Relaxed surfaces of Sc4Se3S (Cmmm)

Miller indices refer to the conventional cell with roughly a = 7.7 Å, b = 10.9 Å, c = 3.8 Å. A slab's termination, or an adsorbate's site, needn't be the most stable one. Unless it was free, the lattice is the bulk crystal's, which may come from another functional.

A (010) slab with SSc2Se beyond the crystal's formula (S3Sc10Se7), relaxed in r2SCAN:
20
Lattice="3.8066 0 0 0 7.6681 0 0 0 25.7132" pbc="T T F"
S 1.903 0 7.273
Se 1.903 3.834 7.289
Sc 0 1.762 7.618
Sc 0 5.906 7.618
Sc 1.903 0 9.93
Se 0 1.913 10.204
Sc 1.903 3.834 10.154
Se 0 5.755 10.204
Se 1.903 0 12.857
Sc 0 2.076 12.857
S 1.903 3.834 12.857
Sc 0 5.592 12.857
Se 0 1.913 15.509
Se 0 5.755 15.509
Sc 1.903 3.834 15.56
Sc 1.903 0 15.783
Sc 0 1.762 18.095
Sc 0 5.906 18.095
S 1.903 0 18.44
Se 1.903 3.834 18.424

A (010) slab with S2 beyond the crystal's formula (S6Sc16Se12), relaxed in r2SCAN:
34
Lattice="3.8066 0 0 0 15.3362 0 0 0 25.7132" pbc="T T F"
Se 1.903 3.834 7.363
S 1.903 0.248 7.512
S 1.903 7.42 7.512
Sc 0 1.839 7.679
Sc 0 5.829 7.679
Sc 1.903 7.731 10.031
Se 0 9.648 9.983
Se 0 13.356 9.983
Sc 1.903 15.273 10.031
Se 0 1.887 10.269
Sc 1.903 3.834 10.266
Se 0 5.781 10.269
Sc 1.903 11.502 10.434
S 1.903 3.834 12.815
Sc 0 9.776 12.758
Sc 0 13.228 12.758
Se 1.903 0 12.857
Se 1.903 7.668 12.857
S 1.903 11.502 12.899
Sc 0 2.108 12.955
Sc 0 5.56 12.955
Sc 1.903 3.834 15.279
Se 0 9.555 15.444
Sc 1.903 11.502 15.447
Se 0 13.449 15.444
Sc 1.903 0.063 15.682
Se 0 1.98 15.73
Se 0 5.688 15.73
Sc 1.903 7.605 15.682
Sc 0 9.507 18.034
Sc 0 13.497 18.034
S 1.903 7.916 18.201
S 1.903 15.089 18.201
Se 1.903 11.502 18.351

A (010) slab with S2Sc4 beyond the crystal's formula (S6Sc20Se12), relaxed in r2SCAN:
38
Lattice="3.8066 0 0 0 15.3362 0 0 0 25.7132" pbc="T T F"
Se 1.903 3.763 7.295
S 1.903 7.65 7.386
Se 1.903 11.469 7.487
S 1.903 15.225 7.528
Sc 0 1.667 7.7
Sc 0 5.842 7.651
Sc 0 9.46 7.795
Sc 0 13.435 8.264
Sc 1.903 7.688 10.041
Sc 1.903 3.784 10.132
Sc 1.903 15.255 10.146
Se 0 1.876 10.244
Se 0 5.729 10.223
Sc 1.903 11.517 10.268
Se 0 9.579 10.393
Sc 0 13.266 12.562
Sc 0 2.07 12.846
S 1.903 3.834 12.857
Sc 0 5.598 12.867
Se 1.903 7.677 12.863
S 1.903 11.502 12.857
Se 1.903 15.327 12.85
Sc 0 9.738 13.151
Se 0 13.425 15.32
Sc 1.903 11.487 15.445
Se 0 1.94 15.49
Se 0 5.792 15.469
Sc 1.903 3.885 15.581
Sc 1.903 7.75 15.567
Sc 1.903 15.316 15.672
Sc 0 9.57 17.449
Sc 0 13.544 17.919
Sc 0 6.001 18.014
Sc 0 1.826 18.062
S 1.903 7.78 18.185
Se 1.903 11.535 18.226
S 1.903 0.018 18.327
Se 1.903 3.905 18.418

A (010) slab with Sc2Se2 beyond the crystal's formula (S2Sc10Se8), relaxed in r2SCAN:
20
Lattice="3.8066 0 0 0 7.6681 0 0 0 26.0433" pbc="T T F"
Se 0 1.906 7.386
Se 0 5.762 7.386
Sc 1.903 0 7.843
Sc 1.903 3.834 7.888
Sc 0 2.092 10.201
Sc 0 5.576 10.201
S 1.903 3.834 10.338
Se 1.903 0 10.429
Sc 1.903 3.834 12.822
Se 0 1.917 13.022
Se 0 5.751 13.022
Sc 1.903 0 13.222
Se 1.903 3.834 15.615
S 1.903 0 15.705
Sc 0 1.742 15.842
Sc 0 5.926 15.842
Sc 1.903 0 18.155
Sc 1.903 3.834 18.2
Se 0 1.928 18.657
Se 0 5.74 18.657

A (010) slab with S2Sc2Se2 beyond the crystal's formula (S6Sc18Se14), relaxed in r2SCAN:
38
Lattice="7.6131 0 0 0 7.6681 0 0 0 25.7132" pbc="T T F"
Se 5.71 3.834 7.016
Se 1.903 3.834 7.245
S 1.903 0 7.342
S 5.71 0 7.336
Sc 3.825 1.814 7.609
Sc 7.595 1.814 7.609
Sc 3.825 5.854 7.609
Sc 7.595 5.854 7.609
Sc 1.903 0 9.997
Sc 5.71 0 9.979
Sc 1.903 3.834 10.056
Se 3.84 1.949 10.184
Se 7.579 1.949 10.184
Se 3.84 5.719 10.184
Se 7.579 5.719 10.184
Se 1.903 0 12.84
S 1.903 3.834 12.752
Se 5.71 0 12.873
Sc 0 2.059 12.857
Sc 3.807 2.059 12.857
Sc 0 5.609 12.857
Sc 3.807 5.609 12.857
S 5.71 3.834 12.961
Se 0.034 1.949 15.529
Se 3.773 1.949 15.529
Se 0.034 5.719 15.529
Se 3.773 5.719 15.529
Sc 1.903 0 15.734
Sc 5.71 0 15.716
Sc 5.71 3.834 15.657
Sc 0.018 1.814 18.104
Sc 3.788 1.814 18.104
Sc 0.018 5.854 18.104
Sc 3.788 5.854 18.104
S 1.903 0 18.377
S 5.71 0 18.372
Se 5.71 3.834 18.468
Se 1.903 3.834 18.697

A (010) slab with Sc4Se2 beyond the crystal's formula (S4Sc20Se14), relaxed in r2SCAN:
38
Lattice="3.8066 0 0 0 15.3362 0 0 0 26.0433" pbc="T T F"
Se 0 13.389 7.398
Se 0 1.93 7.532
Se 0 9.481 7.571
Se 0 5.788 7.655
Sc 1.903 11.416 7.93
Sc 1.903 15.297 7.878
Sc 1.903 3.899 8.11
Sc 1.903 7.636 8.545
Sc 0 13.241 10.209
Sc 0 2.071 10.329
Sc 0 9.741 10.302
Sc 0 5.563 10.386
S 1.903 11.497 10.368
Se 1.903 15.319 10.454
S 1.903 3.799 10.606
Sc 1.903 7.674 12.788
Sc 1.903 11.497 12.838
Se 0 5.751 13.022
Se 0 9.583 12.974
Se 0 13.419 13.022
Se 0 1.92 13.07
Sc 1.903 0.005 13.205
Sc 1.903 3.828 13.255
S 1.903 7.703 15.437
Se 1.903 11.52 15.59
S 1.903 0.005 15.675
Sc 0 1.761 15.742
Sc 0 5.94 15.657
Sc 0 9.431 15.714
Sc 0 13.597 15.834
Sc 1.903 3.866 17.498
Sc 1.903 7.603 17.934
Sc 1.903 0.086 18.113
Sc 1.903 11.542 18.165
Se 0 5.714 18.388
Se 0 2.021 18.473
Se 0 9.573 18.511
Se 0 13.449 18.645
